Relaxed surfaces of GaN5O14 (C2)

Miller indices refer to the conventional cell with roughly a = 13.1 Å, b = 5.9 Å, c = 9.0 Å, beta = 132.9°. A slab's termination, or an adsorbate's site, needn't be the most stable one. Unless it was free, the lattice is the bulk crystal's, which may come from another functional.

A (110) slab (3 Ga, 15 N and 42 O atoms), relaxed in r2SCAN+rVV10 with the first 28 atoms held:
60
Lattice="7.1202 0 0 -1.7016 6.9226 0 0 0 30.0412" pbc="T T F"
O 5.299 1.125 11.621
O 3.23 0.457 11.896
O 0.898 2.111 11.893
N 4.392 0.414 12.273
O 2.162 3.7 12.705
N 1.457 2.654 12.8
O -1.117 6.457 13.218
O 3.102 6.697 13.225
O 6.054 3.593 13.762
O 1.38 2.195 14.023
O 4.235 2.44 14.136
N 4.911 3.507 14.103
N -1.566 6.808 14.178
O 4.235 4.557 14.493
Ga 2.544 3.582 14.822
O 1.212 4.925 14.978
O 6.806 0.237 15.139
O 2.482 0.079 15.357
N 1.555 6.078 15.533
O 2.591 6.133 16.179
O 2.996 2.927 16.544
O 0.927 2.259 16.819
O 5.716 3.914 16.817
N 2.089 2.216 17.196
O -0.14 5.502 17.629
N -0.845 4.456 17.723
O 5.402 1.336 18.141
O 2.501 1.577 18.148
O 3.066 0.107 7.047
O 4.325 1.758 7.738
N 3.627 0.726 7.901
O 1.342 4.505 8.547
O 1.082 1.731 8.604
N -0.033 1.627 9.027
O 6.446 0.543 9.137
O 3.555 0.346 9.169
O 6.411 2.677 9.43
N 1.116 4.823 9.615
Ga 4.776 1.675 9.892
O 3.515 3.122 10.032
O 0.493 5.043 10.539
O 3.167 5.206 10.479
N 3.911 4.229 10.616
O 4.951 4.254 11.242
O 3.713 5.309 18.7
O -0.923 3.991 18.936
N 4.956 1.7 19.101
O 1.866 4.203 19.078
N 2.572 5.25 19.062
O 1.935 6.311 19.486
Ga 0.2 5.377 19.811
O -1.138 6.717 19.878
O 4.468 2.06 20.039
O 0.045 1.816 20.424
N 0.892 0.934 20.483
O 1.971 1.017 21.034
O 0.632 4.788 21.541
O 5.646 4.197 21.589
N -0.38 4.163 22.154
O -0.14 3.629 23.202

A (20-1) slab (4 Ga, 20 N and 56 O atoms), relaxed in r2SCAN+rVV10 with the first 26 atoms held:
80
Lattice="7.1287 0 0 -2.5292 10.488 0 0 0 26.9231" pbc="T T F"
O 6.391 1.396 11.298
O 3.241 3.561 11.266
O 1.562 6.64 11.298
O -1.588 8.805 11.266
O 1.185 3.399 11.863
O 3.485 8.643 11.863
N 2.366 3.906 12.11
N 4.666 9.15 12.11
O 2.555 4.615 13.054
O -2.274 9.859 13.054
O 4.591 0.1 13.462
O 5.994 3.298 13.462
N -0.686 4.322 13.462
O -0.238 5.344 13.462
O 1.165 8.542 13.462
N 1.614 9.566 13.462
O 2.163 1.66 13.869
O 4.463 6.904 13.869
N 1.77 1.041 14.813
N 4.069 6.285 14.813
O 4.497 5.073 15.06
O -0.332 10.317 15.06
O 4.326 2.302 15.625
O -0.503 7.546 15.625
O 0.923 1.451 15.657
O 3.223 6.695 15.657
O -2.173 9.635 7.219
O 2.492 4.511 7.264
O -0.198 5.966 7.323
O 0.67 8.008 7.303
N 0.249 6.983 7.58
N 4.638 9.066 8.213
N 2.234 3.895 8.262
O 2.631 2.679 8.457
O 5.045 7.835 8.472
O 3.884 9.521 9.128
O 1.536 4.362 9.223
O 4.827 5.128 9.157
O -0.021 10.326 9.169
O 0.073 1.995 9.35
O 2.398 7.238 9.373
O 5.082 1.646 9.58
O 0.275 6.877 9.593
N 6.161 1.666 10.116
N 1.415 6.911 10.133
Ga 1.697 2.452 10.189
Ga 4.105 7.73 10.201
N 5.192 5.184 10.316
N 0.368 10.421 10.319
O 5.936 4.403 10.877
O 1.108 9.624 10.883
O 2.487 0.95 11.056
O 4.744 6.19 11.076
O 1.834 4.349 15.827
O 4.135 9.588 15.873
O -0.285 4.016 16.035
O 2.015 9.226 16.043
N 0.803 3.995 16.587
N 3.095 9.213 16.611
Ga 3.464 4.751 16.702
N 4.701 2.305 16.8
N -0.208 7.628 16.791
Ga -1.436 10.199 16.754
O 5.424 1.495 17.32
O 0.546 6.758 17.326
O -0.633 8.563 17.549
O 4.256 3.294 17.579
O 1.011 3.68 17.745
O 4.95 5.976 17.75
O 2.587 0.722 17.759
O 3.288 8.867 17.762
O 2.924 5.654 18.39
O 0.605 0.379 18.526
N 4.088 6.195 18.647
N 1.779 0.918 18.738
N 0.706 6.842 19.302
O 0.263 5.833 19.605
O 1.195 7.842 19.561
O 2.049 1.506 19.735
O 4.283 6.818 19.653

A (100) slab (3 Ga, 15 N and 42 O atoms), relaxed in r2SCAN+rVV10 with the first 22 atoms held:
60
Lattice="5.7261 0 0 0 8.7911 0 0 0 29.0466" pbc="T T F"
O 2.176 7.186 11.791
O 5.039 5.994 12.435
O 3.337 2.173 12.693
N 1.724 7.435 12.894
O 1.022 8.554 12.99
O 4.027 0.143 13.122
N 4.062 1.4 13.247
O 1.881 6.753 13.897
O 5 1.81 14.063
Ga 5.656 0 14.523
O 0.298 4.396 14.523
O 3.79 4.396 14.523
N 4.907 4.396 14.523
O 5 6.981 14.984
O 1.881 2.038 15.15
N 4.062 7.391 15.799
O 4.027 8.648 15.924
O 1.022 0.237 16.057
N 1.724 1.356 16.153
O 3.337 6.619 16.353
O 5.039 2.797 16.612
O 2.176 1.606 17.256
O 5.154 2.691 7.097
O 0.621 6.855 7.834
O 3.824 4.12 8.042
N 4.616 3.04 8.11
O 1.117 4.778 8.317
N 1.291 6.025 8.375
O 2.326 6.364 9.12
O 4.722 2.498 9.219
Ga 2.822 4.494 9.586
O 0.972 0.052 9.905
N 2.087 0.04 10.009
O 3.203 0.14 10.026
O 2.08 2.703 10.064
O 4.834 6.513 10.34
N 1.229 3.144 10.954
O 1.236 4.399 11.073
O 3.918 4.69 11.14
N 4.625 5.79 11.304
O 0.543 2.394 11.59
O 0.543 6.397 17.456
N 4.625 3.001 17.743
O 3.918 4.101 17.907
O 1.236 4.392 17.974
N 1.229 5.647 18.093
O 4.834 2.278 18.707
O 2.08 6.088 18.982
O 3.203 8.651 19.021
N 2.087 8.751 19.038
O 0.972 8.739 19.142
Ga 2.822 4.297 19.46
O 4.722 6.293 19.827
O 2.326 2.427 19.927
N 1.291 2.766 20.672
O 1.117 4.013 20.729
N 4.616 5.752 20.936
O 3.824 4.671 21.004
O 0.621 1.936 21.212
O 5.154 6.1 21.95

A (11-2) slab (4 Ga, 20 N and 56 O atoms), relaxed in r2SCAN+rVV10 with the first 41 atoms held:
80
Lattice="7.1202 0 0 2.9033 10.3906 0 0 0 29.5206" pbc="T T F"
O 5.437 4.756 11.277
O 6.604 0.609 11.511
O 3.703 0.679 11.741
N 5.059 8.685 11.891
N 3.291 1.785 12.043
O 2.129 2.156 11.963
O 3.364 6.514 12.014
O 6.095 8.09 12.15
N 9.058 10.202 12.15
N 6.113 5.129 12.279
O 7.256 5.479 12.251
O 4.198 2.63 12.508
Ga 3.745 4.472 12.579
O 4.284 9.146 12.71
O 8.609 9.404 12.79
O 5.436 5.094 13.398
O 6.917 2.687 13.53
O 2.414 4.752 13.902
O 0.279 0.696 14.289
N 7.477 2.001 14.334
O 3.134 0.666 14.557
O 7.205 6.909 14.791
O 4.304 6.98 15.021
N 2.756 4.595 15.171
O 2.73 8.457 15.243
O 1.061 2.424 15.295
N 3.892 8.086 15.323
O 3.793 4 15.43
N 6.756 6.112 15.43
O 4.953 1.389 15.531
N 3.811 1.039 15.559
O 4.799 8.931 15.789
Ga 1.443 0.382 15.859
O 1.982 5.056 15.99
O 6.306 5.314 16.07
O 3.134 1.004 16.678
O 7.518 8.988 16.81
O 7.231 0.662 17.182
O 8 6.996 17.57
N 8.078 8.302 17.614
O 3.735 6.967 17.838
O 1.486 0.405 6.843
O 4.908 8.834 7.674
N 4.938 10.139 7.672
O 7.765 8.916 7.939
O 1.439 4.843 8.309
O 5.889 4.79 8.433
O 2.707 0.229 8.652
O 4.36 6.272 8.743
N 5.522 5.946 8.763
N 7.846 4.212 8.943
N 8.402 9.318 8.942
O 9.514 9.764 8.944
O 6.457 6.764 9.127
Ga 6.028 8.673 9.28
O 7.64 3.369 9.691
O 7.72 9.228 10.069
O 2.044 6.779 10.296
O 4.707 8.838 10.616
O 2.613 4.781 10.985
N 2.651 6.089 11.063
O 4.921 2.696 18.177
N 0.48 0.475 18.455
O 2.071 2.72 18.596
O 7.658 4.261 18.602
O 8.77 8.725 18.575
N 4.5 1.821 18.732
N 1.701 3.887 18.68
O 4.415 10.256 18.666
O 5.561 7.65 18.833
O 2.645 4.778 18.853
N 4.421 7.303 18.872
Ga 2.09 6.601 19.093
O 6.849 0.93 19.294
O 4.098 0.951 19.307
O 3.744 7.216 19.976
O 7.916 6.822 20.431
N 7.949 5.938 21.443
O 1.764 5.147 21.469
O 7.048 6.007 22.239

A (31-1) slab (4 Ga, 20 N and 56 O atoms), relaxed in r2SCAN+rVV10 with the first 33 atoms held:
80
Lattice="7.1287 0 0 -3.1294 10.0139 0 0 0 27.1208" pbc="T T F"
N 1.633 1.604 11.207
N 4.931 4.611 11.151
O 2.814 2.15 11.347
O 1.107 9.647 11.304
O 1.444 0.452 11.466
O 1.373 6.568 11.524
N 3.929 8.054 11.723
N 4.685 0.411 11.966
O 4.776 7.194 12.1
O 4.737 4.041 12.215
O 1.527 4.544 12.351
N 1.053 5.779 12.402
O 5.134 1.19 12.63
O 3.502 8.816 12.697
O 0.334 6.032 13.352
O -0.935 8.861 13.769
O 1.836 2.173 14.002
Ga 4.571 7.937 14.111
O 1.184 8.981 14.136
O 3.058 6.407 14.187
N 3.933 5.597 14.607
N 0.102 8.604 14.55
O -0.592 3.626 14.703
O 5.114 6.143 14.746
O 6.802 0.547 14.923
O 3.744 4.445 14.865
N 2.23 2.033 15.122
N -0.144 4.404 15.366
O 3.076 1.173 15.499
O -0.092 8.034 15.615
O 3.827 8.537 15.75
N 3.353 9.772 15.801
O 0.305 5.183 16.029
O 2.916 7.22 6.311
O 3.004 9.41 6.461
O 1.746 0.632 6.558
N 3.366 8.207 6.786
O 1.394 4.374 7.16
O 3.761 0.812 7.396
N 2.6 0.611 7.529
O 4.287 8.213 7.71
Ga 0.261 0.178 7.796
O -0.492 2.029 7.894
O -1.409 5.642 7.983
N 1.717 4.159 8.29
O 2.042 0.329 8.672
O 2.438 3.189 8.675
N 5.944 1.707 8.935
N -1.091 6.282 8.902
O -0.63 7.301 9.224
O 6.14 0.477 9.303
O 1.336 4.938 9.275
O 5.207 2.442 9.505
O 3.918 4.859 10.356
O 3.552 8.195 10.59
Ga 2.251 3.967 10.719
O 0.754 2.413 10.777
O -1.087 4.974 10.763
O 1.789 2.779 16.09
O 5.762 0.015 16.737
O 4.45 2.813 17.171
Ga 2.849 1.862 17.54
O -0.574 3.083 17.547
O 4.346 6.122 17.486
O 1.378 0.388 17.573
O 1.96 7.502 17.895
N 5.501 2.606 17.955
N -0.92 9.594 18.118
O 1.972 4.501 18.2
O 3.385 0.113 18.291
O -1.177 8.475 18.444
N 4.324 5.889 18.678
N 2.623 7.951 18.731
O 5.36 1.989 18.984
O 2.164 2.555 19.175
N 1.757 3.807 19.197
O 4.873 4.966 19.245
O 2.832 8.922 19.325
O 3.663 6.703 19.505
O 1.207 4.195 20.197

A (001) slab (4 Ga, 20 N and 56 O atoms), relaxed in r2SCAN+rVV10 with the first 26 atoms held:
80
Lattice="5.7261 0 0 0 13.0385 0 0 0 26.9415" pbc="T T F"
O 2.137 0.958 11.249
O 5 7.477 11.249
O 1.022 4.944 11.428
O 3.886 11.463 11.428
O 4.744 0.308 12.149
O 1.881 6.827 12.149
N 1.724 5.626 12.32
N 4.587 12.145 12.32
O 2.176 4.978 13.247
O 5.039 11.498 13.247
O 0.927 2.358 13.471
N 2.044 2.358 13.471
O 3.161 2.358 13.471
O 0.298 8.877 13.471
O 3.79 8.877 13.471
N 4.907 8.877 13.471
O 5.039 6.257 13.694
O 2.176 12.776 13.694
N 4.587 5.609 14.622
N 1.724 12.128 14.622
O 4.744 4.408 14.792
O 1.881 10.928 14.792
O 3.886 6.291 15.514
O 1.022 12.811 15.514
O 2.137 3.758 15.693
O 5 10.277 15.693
O 2.129 6.449 7.117
O 4.989 0.389 7.179
N 4.809 2.383 7.32
O 3.694 2.632 7.33
O 0.183 2.697 7.316
N 1.667 5.97 8.12
N 4.548 12.741 8.157
O 4.803 11.573 8.251
O 1.824 4.809 8.51
O 0.914 6.772 8.883
O 3.833 0.342 9.015
O 2.182 10.937 9.05
O 4.89 4.366 9.239
O 1.13 0.538 9.396
O 3.922 7.041 9.44
O 0.551 9.574 9.583
N 1.245 10.498 9.842
O 3.361 3.044 10.071
N 4.044 4.025 10.171
Ga 5.64 5.922 10.229
Ga 2.698 12.378 10.286
N 1.195 1.302 10.406
N 4.024 7.807 10.428
O 0.492 2.245 10.604
O 3.332 8.757 10.66
O 1.167 11.187 10.935
O 4.051 4.799 11.165
O 1.188 6.436 15.776
O 4.03 0.048 16.007
O 0.469 2.478 16.282
O 3.355 8.99 16.338
N 1.161 3.428 16.514
N 4.058 9.933 16.536
Ga 2.777 5.314 16.713
Ga 5.561 11.895 16.656
N 1.181 7.21 16.771
O 0.498 8.191 16.87
N 4.108 0.738 17.099
O 3.414 1.661 17.359
O 1.059 4.194 17.501
O 3.993 10.697 17.545
O 2.027 6.869 17.702
O 5.045 0.298 17.891
O 0.97 10.893 17.926
O 3.777 4.463 18.059
O 4.687 6.426 18.432
O 1.94 12.7 18.69
N 4.53 5.265 18.822
N 1.685 11.532 18.785
O 3.046 8.538 19.626
O 0.831 8.603 19.612
N 1.946 8.852 19.622
O 4.992 4.786 19.825
O 2.126 10.846 19.762

A (31-2) slab (4 Ga, 20 N and 56 O atoms), relaxed in r2SCAN+rVV10 with the first 45 atoms held:
80
Lattice="7.1287 0 0 -2.8999 10.3858 0 0 0 29.7676" pbc="T T F"
N 1.496 5.982 11.428
O 1.536 1.683 11.513
O 1.293 8.834 11.458
O 6.545 2.067 11.562
O 4.227 0.622 11.673
O 0.315 6.222 11.937
N 4.376 3.852 12.024
O 5.095 4.832 12.093
O 2.371 5.723 12.303
O 3.721 9.797 12.752
O 4.056 3.138 12.964
N 6.173 0.209 13.391
O 0.653 3.822 13.471
O -0.615 10.111 13.525
O -1.608 7.433 13.63
Ga 0.858 5.938 13.819
O 5.724 1.008 14.03
O 1.602 7.661 14.099
N 1.5 3.615 14.387
N -1.802 6.496 14.391
O 1.894 2.541 14.736
N -0.804 10.075 14.705
O -0.764 5.777 14.791
O 4.245 6.16 14.84
O 1.927 4.715 14.951
O -1.985 10.316 15.215
N 2.076 7.945 15.302
O 2.795 8.926 15.37
O 0.072 9.817 15.58
O 4.322 3.505 16.029
O 1.757 7.232 16.242
N 3.873 4.303 16.668
O -1.647 7.916 16.749
O -0.015 3.819 16.803
O 6.121 1.141 16.908
Ga -1.442 10.031 17.097
O 3.424 5.102 17.308
O 2.202 1.368 17.376
N 5.927 0.203 17.669
N -0.8 7.708 17.664
N -0.204 3.783 17.983
O -0.406 6.635 18.014
O 4.065 9.87 18.069
O 1.946 10.254 18.117
O -0.372 8.809 18.228
O 3.868 2.004 6.973
N 3.691 1.939 8.149
O 2.535 2.218 8.703
O 4.579 1.605 9.007
O -1.295 5.366 9.618
O 1.699 6.054 10.248
O 0.008 10.1 10.228
N 5.368 6.054 10.393
Ga 3.149 1.824 10.523
O 0.713 3.442 10.497
O 3.92 3.575 10.829
O 4.936 7.019 10.808
N 0.881 9.905 11.122
N 0.507 2.443 11.163
O 5.745 4.03 18.475
N 2.65 1.673 18.599
O 3.374 2.654 18.65
O 0.673 3.552 18.858
O 2.06 7.255 19.157
O 2.299 0.986 19.534
O 4.543 6.054 20.036
N 2.156 7.923 20.07
O 6.038 1.864 20.3
Ga -0.842 3.908 20.381
O 0.247 5.525 20.521
O 2.606 8.761 20.694
N 4.025 5.35 20.915
O 4.617 4.209 21.22
N -0.287 1.735 21.299
O 0.631 7.469 21.401
O 3.01 5.63 21.512
N 0.025 6.368 21.478
O 0.142 2.886 21.74
O 0.034 0.695 21.775
O -0.716 6.118 22.393

A (111) slab (4 Ga, 20 N and 56 O atoms), relaxed in r2SCAN+rVV10 with the first 42 atoms held:
80
Lattice="7.1202 0 0 3.1162 10.0181 0 0 0 29.9293" pbc="T T F"
O 4.235 8.617 11.508
N 4.392 3.917 11.61
N 5.559 0.434 11.665
N 4.911 7.511 11.684
O 8.332 9.176 11.749
O 6.595 0.8 12.201
O 4.235 6.597 12.237
O 8.5 6.328 12.259
Ga 2.544 7.929 12.273
O 4.803 3.828 12.753
O 7.705 3.615 12.865
N 7.256 4.393 13.529
O 3.864 0.962 13.774
O 5.716 9.198 13.847
O 2.996 8.205 14.095
O 6.806 5.171 14.193
N 3.159 0.098 14.37
O 2.482 5.141 14.461
O 0.636 1.389 14.746
O 8.047 7.759 14.662
O 5.936 2.588 14.91
N 9.21 7.906 15.012
N 6.613 1.482 15.086
N 3.256 4.423 15.067
O 2.914 3.147 15.151
O 5.937 0.568 15.639
O 4.293 4.789 15.603
O 3.082 0.299 15.661
Ga 4.245 1.9 15.675
O 2.501 7.817 16.155
O 5.402 7.604 16.267
N 4.953 8.382 16.931
O 7.417 3.169 17.249
O 1.561 4.951 17.176
O 4.698 2.176 17.497
O 4.504 9.16 17.595
N 7.977 4.087 17.772
O 7.299 9.13 17.863
O 2.629 1.73 18.064
O 5.453 5.378 18.149
O 3.634 6.577 18.312
N 3.791 1.877 18.414
O 4.45 2.867 6.931
O 3.181 1.096 7.121
N 3.748 2.053 7.566
O 3.272 7.223 7.673
O 1.186 3.359 7.784
O 6.499 4.573 8
N 7.19 3.484 8.182
O 3.58 5.164 8.265
N 3.933 6.447 8.313
O 6.544 2.584 8.827
Ga 4.864 3.897 8.833
O 3.671 2.326 8.863
O 4.897 6.742 9.024
O 6.099 9.64 9.48
N 2.565 0.443 10.115
O 8.028 5.213 10.437
O 9.292 7 10.379
O 5.292 4.168 10.69
O 2.028 1.191 10.755
N 8.582 6.13 10.958
O 4.782 1.157 11.067
O 3.218 3.793 11.283
O 6.061 7.43 11.374
N 4.307 5.473 18.482
O 7.741 7.133 18.508
N 8.086 8.403 18.451
O 3.631 4.55 19.025
O 9.126 8.766 18.976
O 7.925 4.269 19.069
Ga 1.928 5.892 19.096
O 6.854 1.672 19.554
O 4.173 1.767 19.583
N 6.17 2.436 20.049
O 5.911 3.334 20.7
O 2.392 6.256 20.877
O 7.362 5.947 21.199
N 8.441 6.258 21.703
O 8.646 6.556 22.849

A (40-1) slab (4 Ga, 20 N and 56 O atoms), relaxed in r2SCAN+rVV10 with the first 25 atoms held:
80
Lattice="5.7261 0 0 -2.863 14.0467 0 0 0 27.9201" pbc="T T F"
O 0.474 4.377 11.899
O 1.881 13.708 12.341
Ga -0.07 11.579 12.451
O 1.881 9.45 12.562
O 3.337 4.734 13.004
O 2.176 0.876 13.453
O -0.726 10.037 13.505
N 1.724 13.412 13.516
N 4.062 4.199 13.79
O -1.7 11.926 13.816
O 1.022 12.328 13.81
N -0.819 7.45 13.96
O 0.298 7.45 13.96
O 3.79 7.45 13.96
O 1.022 2.573 14.11
O 4.027 2.975 14.104
N -1.664 10.702 14.131
N 1.724 1.489 14.404
O -0.726 4.864 14.415
O 2.176 14.025 14.467
O 3.337 10.166 14.916
O 1.881 5.451 15.358
Ga -0.07 3.322 15.469
O 1.881 1.192 15.58
O 0.474 10.524 16.021
O 0.639 7.269 6.845
O -0.574 3.164 7.613
N 1.314 6.748 7.666
O 3.842 4.821 8.06
O 1.119 5.564 8.138
O 2.365 7.318 8.202
N 4.604 3.824 8.459
Ga 2.787 5.779 9.325
O -0.87 7.854 9.369
O 4.706 3.628 9.682
O -2.286 13.051 9.924
O 2.063 4.239 10.407
O 2.108 9.111 10.43
N -1.127 7.544 10.508
O 3.875 6.451 10.737
N -1.619 12.498 10.747
O 1.189 6.152 10.855
O 0.889 1.713 10.992
N 2.007 1.736 11.013
O 3.125 1.762 10.982
N 1.187 4.927 11.097
O 1.003 10.842 11.106
O -1.741 11.306 11.13
N 1.7 9.729 11.373
O -0.638 13.138 11.365
O -0.757 8.144 11.513
N 1.721 5.154 16.519
O -0.695 6.678 16.487
N 2.062 13.139 16.534
O 5.105 1.808 16.633
O -2.55 13.005 16.628
O 0.95 13.163 16.702
O 4.027 3.654 16.844
O 1.031 4.095 16.847
N 1.173 9.984 16.83
O 1.173 8.751 17.094
N 4.143 2.458 17.241
O 3.86 8.358 17.16
N -1.115 7.312 17.445
O 2.203 5.809 17.457
O 2.05 10.662 17.53
O 3.473 1.944 18.09
O -1.038 11.129 18.286
Ga 2.778 9.122 18.536
O -0.884 7.049 18.615
N 2.058 4.983 19.425
N -1.19 10.987 19.505
O 2.269 7.542 19.612
O 3.163 4.801 19.678
O 0.943 4.895 19.676
O 1.061 9.303 19.852
O -1.964 9.969 19.9
N 1.253 8.118 20.229
O -0.707 11.675 20.365
O 0.621 7.528 21.055
